Relaxed crystal structures

FeCoP2 (Pmc21), relaxed in r2SCAN:
{"group": "Pmc2_1", "cell": {"a": 3.143, "b": 5.615, "c": 5.109}, "sites": [["Fe", "2a", 0, 0.9443, 0.002], ["Co", "2b", 0.5, 0.545, 1.0049], ["P", "2a", 0, 0.3229, 0.1897], ["P", "2b", 0.5, 0.1761, 0.8083]]}

FeP (Pnma), no spin, relaxed in r2SCAN:
{"group": "Pnma", "cell": {"a": 5.094, "b": 3.026, "c": 5.736}, "sites": [["Fe", "4c", 0.0016, 0.25, 0.2039], ["P", "4c", 0.3108, 0.25, 0.9337]]}

WFeP2 (P21/m), relaxed in r2SCAN:
{"group": "P2_1/m", "cell": {"a": 5.593, "b": 3.215, "c": 6.034, "beta": 90.17}, "sites": [["Fe", "2e", 0.0142, 0.25, 0.2014], ["W", "2e", 0.5083, 0.25, 0.3058], ["P", "2e", 0.1856, 0.25, 0.5784], ["P", "2e", 0.7134, 0.25, 0.9351]]}

WFeP2 (P21/m), no spin, relaxed in r2SCAN:
{"group": "P2_1/m", "cell": {"a": 5.334, "b": 3.305, "c": 5.942, "beta": 89.3}, "sites": [["Fe", "2e", 0.0069, 0.25, 0.2167], ["W", "2e", 0.5094, 0.25, 0.309], ["P", "2e", 0.1641, 0.25, 0.5787], ["P", "2e", 0.7256, 0.25, 0.9263]]}

Fe3NiP4 (Pmc21), relaxed in r2SCAN:
{"group": "Pmc2_1", "cell": {"a": 6.311, "b": 5.68, "c": 5.094}, "sites": [["Ni", "2a", 0, 0.9574, 0.002], ["Fe", "2b", 0.5, 0.9539, 0.001], ["Fe", "4c", 0.2505, 0.5523, 0.0023], ["P", "2a", 0, 0.3299, 0.1966], ["P", "2b", 0.5, 0.3184, 0.1958], ["P", "4c", 0.258, 0.179, 0.8134]]}
